Relaxed structures from a DFT study of atomic S adsorbed on amorphous SiO2 with 4.1 OH per nm²

They can include metastable forms and reference structures, such as a clean host or a free molecule. Learned potentials proposed many of the starting structures, and made any amorphous part.

A slab (H12O60SSi29), relaxed in r2SCAN+rVV10 with the first 34 atoms held:
102
Lattice="12.0481 0 0 -0.1842 12.0409 0 0 0 28" pbc="T T F"
H 6.495 8.504 5
H 1.397 2.37 5.221
H 5.891 4.253 5.189
H 11.44 11.547 5.236
O 0.269 11.591 5.618
O 0.771 2.226 5.933
O 8.161 3.645 6.092
H 10.633 4.226 6.212
Si 6.606 3.958 6.436
Si 6.571 8.685 6.449
Si 0.771 0.764 6.654
O 7.192 10.182 6.744
H 2.94 4.14 6.884
Si 9.444 3.98 7.027
O 5.941 2.668 7.147
O 7.549 7.546 7.092
O 5.076 8.57 7.086
O 2.237 0.405 7.21
O 6.488 5.182 7.481
O 9.145 0.083 7.704
O 11.695 0.874 7.784
O 9.067 5.368 7.81
O 3.884 10.753 7.875
O 9.703 2.679 7.951
Si 7.654 6.183 7.968
Si 7.948 10.878 8
Si 3.326 0.06 8.346
Si 10.2 1.178 8.301
Si 4.285 9.267 8.312
O 8.806 9.659 8.647
O 2.967 8.441 8.835
O 6.863 11.426 9.101
O 5.329 9.28 9.562
O 2.308 11.819 9.685
Si 3.004 4.287 8.332
O 2.989 5.882 8.47
O 4.466 1.165 8.656
Si 5.355 2.517 8.655
O 4.378 3.748 8.988
O 1.804 3.553 9.145
O 7.328 6.423 9.536
Si 2.869 7.019 9.582
O 6.549 2.619 9.747
O 10.318 1.093 9.909
Si 9.234 9.474 10.203
O 1.455 6.774 10.336
O 10.768 9.882 10.439
O 11.717 3.253 10.535
O 4.17 7.027 10.562
Si 1.287 3.265 10.656
O 9 7.975 10.719
Si 7.144 11.518 10.702
O 9.02 3.201 10.78
Si 10.42 2.369 10.909
Si 4.981 8.404 10.912
Si 7.568 2.484 10.994
Si 7.664 7.09 10.964
O 7.916 0.911 11.119
O 8.283 10.444 11.081
Si 2.004 0.239 11.155
O 1.91 1.868 11.224
O 0.335 11.708 11.404
O 6.43 8.017 11.492
O 1.714 4.504 11.641
Si 11.58 10.364 11.743
O 5.9 11.277 11.704
Si 1.243 6.058 11.78
O 3.992 9.242 11.864
O 0.531 9.161 12.149
O 7.956 6.058 12.164
O 2.78 11.598 12.276
O 10.681 1.866 12.414
O 6.96 2.93 12.419
O 11.772 6.09 12.367
O 2.073 7.029 12.799
O 10.448 10.687 12.907
Si 3.422 10.273 12.975
Si 1.311 8.374 13.346
Si 6.011 11.332 13.352
H 8.096 10.465 13.451
Si 8.28 6.469 13.715
O 9.749 7.183 13.732
O 6.267 0.81 13.846
Si 11.242 6.603 13.834
Si 10.253 1.47 13.903
Si 7.128 2.17 13.863
O 2.369 9.45 13.91
O 7.229 10.385 13.87
O 4.639 10.715 13.927
O 8.677 1.699 14.088
H 7.11 8.365 14.157
S 10.841 11.545 14.312
O 7.17 7.423 14.368
O 0.177 7.802 14.36
O 8.361 5.095 14.592
H 11.593 4.505 14.686
O 11.181 5.354 14.881
O 11.067 2.42 14.962
H 9.244 4.957 14.971
O 6.59 3.078 15.065
H 7.03 3.942 15.119
H 10.69 2.511 15.841

A slab (H12O60SSi29), relaxed in r2SCAN+rVV10 with the first 34 atoms held:
102
Lattice="12.0481 0 0 -0.1842 12.0409 0 0 0 28" pbc="T T F"
H 6.495 8.504 5
H 1.397 2.37 5.221
H 5.891 4.253 5.189
H 11.44 11.547 5.236
O 0.269 11.591 5.618
O 0.771 2.226 5.933
O 8.161 3.645 6.092
H 10.633 4.226 6.212
Si 6.606 3.958 6.436
Si 6.571 8.685 6.449
Si 0.771 0.764 6.654
O 7.192 10.182 6.744
H 2.94 4.14 6.884
Si 9.444 3.98 7.027
O 5.941 2.668 7.147
O 7.549 7.546 7.092
O 5.076 8.57 7.086
O 2.237 0.405 7.21
O 6.488 5.182 7.481
O 9.145 0.083 7.704
O 11.695 0.874 7.784
O 9.067 5.368 7.81
O 3.884 10.753 7.875
O 9.703 2.679 7.951
Si 7.654 6.183 7.968
Si 7.948 10.878 8
Si 3.326 0.06 8.346
Si 10.2 1.178 8.301
Si 4.285 9.267 8.312
O 8.806 9.659 8.647
O 2.967 8.441 8.835
O 6.863 11.426 9.101
O 5.329 9.28 9.562
O 2.308 11.819 9.685
Si 2.979 4.279 8.341
O 2.983 5.875 8.483
O 4.474 1.156 8.658
Si 5.352 2.514 8.65
O 4.351 3.724 8.996
O 1.761 3.57 9.162
O 7.331 6.428 9.536
Si 2.861 7.021 9.585
O 6.576 2.628 9.709
O 10.282 1.065 9.905
Si 9.227 9.484 10.207
O 1.439 6.792 10.331
O 10.75 9.91 10.458
O 11.707 3.176 10.648
O 4.16 7.031 10.569
Si 1.278 3.27 10.687
O 9 7.983 10.726
Si 7.127 11.503 10.713
O 9.022 3.157 10.879
Si 4.976 8.407 10.916
Si 10.401 2.281 10.974
Si 7.539 2.482 10.998
Si 7.666 7.094 10.965
Si 2.02 0.264 11.144
O 8.281 10.452 11.081
O 7.853 0.908 11.158
O 1.963 1.893 11.237
O 0.339 11.753 11.309
O 6.424 8.011 11.495
O 1.688 4.531 11.647
Si 11.559 10.445 11.742
O 5.89 11.235 11.727
Si 1.207 6.083 11.775
O 3.985 9.242 11.875
O 7.963 6.051 12.155
O 0.462 9.224 12.191
O 11.727 6.132 12.338
O 2.76 11.599 12.272
O 10.604 1.648 12.438
O 6.809 2.976 12.354
O 2.019 7.068 12.796
O 10.582 11.014 12.929
Si 3.395 10.275 12.974
Si 1.256 8.408 13.355
Si 5.987 11.322 13.371
Si 10.826 0.492 13.53
Si 8.233 6.409 13.731
O 6.315 0.806 13.843
Si 6.894 2.3 13.834
Si 11.251 6.574 13.842
O 9.723 7.059 13.816
O 2.341 9.462 13.913
O 7.174 10.375 13.944
O 4.594 10.747 13.932
O 8.522 2.22 14.189
H 7.155 8.352 14.168
H 7.987 10.835 14.2
O 0.223 0.563 14.267
O 7.152 7.405 14.372
O 0.126 7.826 14.368
H 8.775 4.343 14.468
O 8.134 5.049 14.617
H 0.438 1.351 14.772
O 11.445 5.253 14.772
O 6.085 3.153 14.923
S 9.26 0.925 14.96
H 6.458 4.032 15.078
H 11.358 5.358 15.721

A slab (H12O60SSi29), relaxed in r2SCAN+rVV10 with the first 34 atoms held:
102
Lattice="12.0481 0 0 -0.1842 12.0409 0 0 0 28" pbc="T T F"
H 6.495 8.504 5
H 1.397 2.37 5.221
H 5.891 4.253 5.189
H 11.44 11.547 5.236
O 0.269 11.591 5.618
O 0.771 2.226 5.933
O 8.161 3.645 6.092
H 10.633 4.226 6.212
Si 6.606 3.958 6.436
Si 6.571 8.685 6.449
Si 0.771 0.764 6.654
O 7.192 10.182 6.744
H 2.94 4.14 6.884
Si 9.444 3.98 7.027
O 5.941 2.668 7.147
O 7.549 7.546 7.092
O 5.076 8.57 7.086
O 2.237 0.405 7.21
O 6.488 5.182 7.481
O 9.145 0.083 7.704
O 11.695 0.874 7.784
O 9.067 5.368 7.81
O 3.884 10.753 7.875
O 9.703 2.679 7.951
Si 7.654 6.183 7.968
Si 7.948 10.878 8
Si 3.326 0.06 8.346
Si 10.2 1.178 8.301
Si 4.285 9.267 8.312
O 8.806 9.659 8.647
O 2.967 8.441 8.835
O 6.863 11.426 9.101
O 5.329 9.28 9.562
O 2.308 11.819 9.685
Si 3.011 4.297 8.329
O 3.014 5.893 8.454
O 4.472 1.164 8.659
Si 5.365 2.515 8.67
O 4.378 3.744 8.988
O 1.798 3.604 9.158
O 7.328 6.428 9.534
Si 2.856 7.019 9.57
O 6.524 2.626 9.815
O 10.341 1.087 9.906
Si 9.206 9.476 10.212
O 1.413 6.784 10.275
O 10.694 10.003 10.481
O 11.723 3.263 10.564
O 4.142 7.023 10.571
Si 1.295 3.312 10.672
O 9.008 7.967 10.721
Si 7.106 11.483 10.704
O 9.035 3.173 10.789
Si 10.441 2.352 10.916
Si 4.961 8.4 10.91
Si 7.593 2.436 11.025
Si 7.661 7.089 10.967
Si 2.019 0.286 11.143
O 7.942 0.861 11.056
O 8.196 10.372 11.1
O 1.957 1.921 11.216
O 0.336 11.803 11.372
O 6.41 8.003 11.489
O 1.663 4.574 11.655
Si 1.161 6.127 11.742
O 5.861 11.28 11.712
O 3.949 9.247 11.836
Si 11.432 10.585 11.795
O 7.945 6.047 12.158
O 11.677 6.177 12.305
O 0.235 9.329 12.346
O 2.773 11.623 12.266
O 10.715 1.84 12.428
O 7.121 2.771 12.537
O 1.938 7.174 12.723
O 10.356 11.228 12.85
Si 3.371 10.27 12.952
Si 1.166 8.472 13.364
Si 5.959 11.244 13.364
Si 10.285 0.673 13.489
H 8.03 10.394 13.476
H 11.032 3.392 13.706
Si 8.202 6.405 13.74
O 8.743 0.975 13.831
Si 11.238 6.592 13.843
O 9.706 7.044 13.813
O 7.153 10.248 13.848
O 6.218 0.702 13.909
Si 7.351 1.846 13.883
O 2.28 9.505 13.881
O 4.585 10.64 13.93
H 7.061 8.334 14.15
O 7.111 7.39 14.365
O 0.125 7.803 14.42
O 10.621 3.808 14.482
H 9.013 4.526 14.572
O 8.191 5.05 14.622
O 11.231 0.747 14.792
H 7.334 3.668 15.148
S 11.685 4.963 15.145
O 7.228 2.703 15.219
H 11.05 1.43 15.441
